Relaxed surfaces of Sc5SiTe5 (C2/m)

Miller indices refer to the conventional cell with roughly a = 13.0 Å, b = 5.8 Å, c = 8.2 Å, beta = 108.7°. A slab's termination, or an adsorbate's site, needn't be the most stable one. Unless it was free, the lattice is the bulk crystal's, which may come from another functional.

A (010) slab with C added as an adsorbate (1 C, 15 Sc, 3 Si and 15 Te atoms), relaxed in RPBE with the first 22 atoms held:
34
Lattice="8.2684 0 0 -4.0626 12.4441 0 0 0 20.767" pbc="T T F"
Te -2.031 6.222 5.487
Te 2.059 2.144 6.056
Te 6.293 2.202 6.099
Te -2.087 10.242 6.099
Te 2.147 10.3 6.056
Sc 0.133 4.32 6.31
Sc 4.031 4.303 6.324
Si 2.103 6.222 6.298
Sc 0.175 8.141 6.324
Sc 4.073 8.124 6.31
Sc 0 0 6.506
Si 0 0 9.134
Te 4.134 0 9.134
Sc 1.967 1.94 9.134
Sc 6.308 1.9 9.134
Te 4.178 4.078 9.134
Te -0.069 4.207 9.134
Sc 2.103 6.222 9.134
Te 4.275 8.238 9.134
Te 0.028 8.366 9.134
Sc -2.102 10.544 9.134
Sc 2.239 10.504 9.134
C 1.544 0.052 10.116
Sc -3.639 12.435 11.849
Si 2.176 6.213 11.925
Sc 0.175 4.322 11.994
Sc 4.143 4.297 11.973
Sc 0.265 8.131 11.967
Sc 4.144 8.083 11.984
Te 6.408 2.17 12.098
Te 2.256 10.284 12.168
Te -1.981 10.042 12.428
Te 2.163 2.338 12.603
Te -1.955 6.175 12.84

A (010) slab with C added as an adsorbate (1 C, 15 Sc, 3 Si and 15 Te atoms), relaxed in RPBE with the first 22 atoms held:
34
Lattice="8.2684 0 0 -4.0626 12.4441 0 0 0 20.767" pbc="T T F"
Te -2.031 6.222 5.487
Te 2.059 2.144 6.056
Te 6.293 2.202 6.099
Te -2.087 10.242 6.099
Te 2.147 10.3 6.056
Sc 0.133 4.32 6.31
Sc 4.031 4.303 6.324
Si 2.103 6.222 6.298
Sc 0.175 8.141 6.324
Sc 4.073 8.124 6.31
Sc 0 0 6.506
Si 0 0 9.134
Te 4.134 0 9.134
Sc 1.967 1.94 9.134
Sc 6.308 1.9 9.134
Te 4.178 4.078 9.134
Te -0.069 4.207 9.134
Sc 2.103 6.222 9.134
Te 4.275 8.238 9.134
Te 0.028 8.366 9.134
Sc -2.102 10.544 9.134
Sc 2.239 10.504 9.134
Sc 4.171 12.423 11.749
Sc 3.93 3.996 11.934
Sc 3.934 8.391 11.946
Sc 0.213 4.233 12.002
Si 2.13 6.212 12.01
Sc 0.21 8.209 11.994
Te 2.053 1.949 12.245
Te 6.274 2.246 12.219
Te -2.108 10.203 12.211
Te 2.04 10.482 12.228
C 0.374 6.231 12.55
Te 4.266 6.185 13.727

A (010) slab with C added as an adsorbate (1 C, 15 Sc, 3 Si and 15 Te atoms), relaxed in RPBE with the first 22 atoms held:
34
Lattice="8.2684 0 0 -4.0626 12.4441 0 0 0 20.767" pbc="T T F"
Te -2.031 6.222 5.487
Te 2.059 2.144 6.056
Te 6.293 2.202 6.099
Te -2.087 10.242 6.099
Te 2.147 10.3 6.056
Sc 0.133 4.32 6.31
Sc 4.031 4.303 6.324
Si 2.103 6.222 6.298
Sc 0.175 8.141 6.324
Sc 4.073 8.124 6.31
Sc 0 0 6.506
Si 0 0 9.134
Te 4.134 0 9.134
Sc 1.967 1.94 9.134
Sc 6.308 1.9 9.134
Te 4.178 4.078 9.134
Te -0.069 4.207 9.134
Sc 2.103 6.222 9.134
Te 4.275 8.238 9.134
Te 0.028 8.366 9.134
Sc -2.102 10.544 9.134
Sc 2.239 10.504 9.134
C 2.104 6.218 11.349
Sc -4.051 12.441 11.806
Sc 0.375 4.513 11.949
Sc 3.75 4.605 11.922
Sc 0.462 7.856 11.927
Sc 3.857 7.926 11.952
Te 2.137 2.149 12.124
Te 6.453 2.25 12.07
Te -2.223 10.175 12.079
Te 2.087 10.301 12.122
Te -2.017 6.213 12.593
Si 2.106 6.233 13.295

A (010) slab (15 Sc, 3 Si and 15 Te atoms), relaxed in RPBE with the first 22 atoms held:
33
Lattice="8.2684 0 0 -4.0626 12.4441 0 0 0 20.767" pbc="T T F"
Te -2.031 6.222 5.487
Te 2.059 2.144 6.056
Te 6.293 2.202 6.099
Te -2.087 10.242 6.099
Te 2.147 10.3 6.056
Sc 0.133 4.32 6.31
Sc 4.031 4.303 6.324
Si 2.103 6.222 6.298
Sc 0.175 8.141 6.324
Sc 4.073 8.124 6.31
Sc 0 0 6.506
Si 0 0 9.134
Te 4.134 0 9.134
Sc 1.967 1.94 9.134
Sc 6.308 1.9 9.134
Te 4.178 4.078 9.134
Te -0.069 4.207 9.134
Sc 2.103 6.222 9.134
Te 4.275 8.238 9.134
Te 0.028 8.366 9.134
Sc -2.102 10.544 9.134
Sc 2.239 10.504 9.134
Sc -4.056 12.438 11.76
Sc 4.033 4.294 11.945
Sc 0.18 8.136 11.945
Sc 0.122 4.311 11.959
Si 2.099 6.215 11.969
Sc 4.06 8.113 11.957
Te 2.053 2.144 12.219
Te 6.288 2.189 12.172
Te -2.098 10.229 12.173
Te 2.144 10.3 12.207
Te 6.234 6.219 12.772

A (010) slab with N added as an adsorbate (1 N, 15 Sc, 3 Si and 15 Te atoms), relaxed in RPBE with the first 22 atoms held:
34
Lattice="8.2684 0 0 -4.0626 12.4441 0 0 0 20.767" pbc="T T F"
Te -2.031 6.222 5.487
Te 2.059 2.144 6.056
Te 6.293 2.202 6.099
Te -2.087 10.242 6.099
Te 2.147 10.3 6.056
Sc 0.133 4.32 6.31
Sc 4.031 4.303 6.324
Si 2.103 6.222 6.298
Sc 0.175 8.141 6.324
Sc 4.073 8.124 6.31
Sc 0 0 6.506
Si 0 0 9.134
Te 4.134 0 9.134
Sc 1.967 1.94 9.134
Sc 6.308 1.9 9.134
Te 4.178 4.078 9.134
Te -0.069 4.207 9.134
Sc 2.103 6.222 9.134
Te 4.275 8.238 9.134
Te 0.028 8.366 9.134
Sc -2.102 10.544 9.134
Sc 2.239 10.504 9.134
Sc 0.02 0.044 11.78
Si 1.905 6.239 11.899
Sc 0.087 4.211 11.954
Sc 0.121 8.275 11.951
Sc 4.044 4.484 12.068
Sc 4.073 7.986 12.071
Te 2.107 2.141 12.199
Te 6.261 2.154 12.169
Te -2.108 10.265 12.179
Te 2.204 10.306 12.2
N 3.459 6.222 12.796
Te -1.711 6.249 12.904

A (010) slab with N added as an adsorbate (1 N, 15 Sc, 3 Si and 15 Te atoms), relaxed in RPBE with the first 22 atoms held:
34
Lattice="8.2684 0 0 -4.0626 12.4441 0 0 0 20.767" pbc="T T F"
Te -2.031 6.222 5.487
Te 2.059 2.144 6.056
Te 6.293 2.202 6.099
Te -2.087 10.242 6.099
Te 2.147 10.3 6.056
Sc 0.133 4.32 6.31
Sc 4.031 4.303 6.324
Si 2.103 6.222 6.298
Sc 0.175 8.141 6.324
Sc 4.073 8.124 6.31
Sc 0 0 6.506
Si 0 0 9.134
Te 4.134 0 9.134
Sc 1.967 1.94 9.134
Sc 6.308 1.9 9.134
Te 4.178 4.078 9.134
Te -0.069 4.207 9.134
Sc 2.103 6.222 9.134
Te 4.275 8.238 9.134
Te 0.028 8.366 9.134
Sc -2.102 10.544 9.134
Sc 2.239 10.504 9.134
N 1.419 0.163 10.165
Sc 0.396 0.012 11.858
Si 2.183 6.234 11.93
Sc 0.182 4.35 12.003
Sc 4.142 4.318 11.978
Sc 0.287 8.148 11.96
Sc 4.141 8.106 11.977
Te 6.426 2.175 12.102
Te 2.264 10.31 12.192
Te -1.975 10.09 12.356
Te 2.153 2.367 12.672
Te -1.956 6.207 12.834

A (010) slab with N added as an adsorbate (1 N, 15 Sc, 3 Si and 15 Te atoms), relaxed in RPBE with the first 22 atoms held:
34
Lattice="8.2684 0 0 -4.0626 12.4441 0 0 0 20.767" pbc="T T F"
Te -2.031 6.222 5.487
Te 2.059 2.144 6.056
Te 6.293 2.202 6.099
Te -2.087 10.242 6.099
Te 2.147 10.3 6.056
Sc 0.133 4.32 6.31
Sc 4.031 4.303 6.324
Si 2.103 6.222 6.298
Sc 0.175 8.141 6.324
Sc 4.073 8.124 6.31
Sc 0 0 6.506
Si 0 0 9.134
Te 4.134 0 9.134
Sc 1.967 1.94 9.134
Sc 6.308 1.9 9.134
Te 4.178 4.078 9.134
Te -0.069 4.207 9.134
Sc 2.103 6.222 9.134
Te 4.275 8.238 9.134
Te 0.028 8.366 9.134
Sc -2.102 10.544 9.134
Sc 2.239 10.504 9.134
N 1.256 6.225 11.148
Sc -3.921 12.401 11.761
Sc 0.437 4.495 11.94
Sc 0.502 7.937 11.924
Sc 4.387 4.164 11.994
Sc 4.415 8.257 12.004
Te -1.856 10.351 12.14
Te 2.205 2.163 12.161
Te 6.523 2.199 12.154
Te 2.312 10.292 12.188
Si 2.673 6.206 12.317
Te -1.809 6.251 13.01
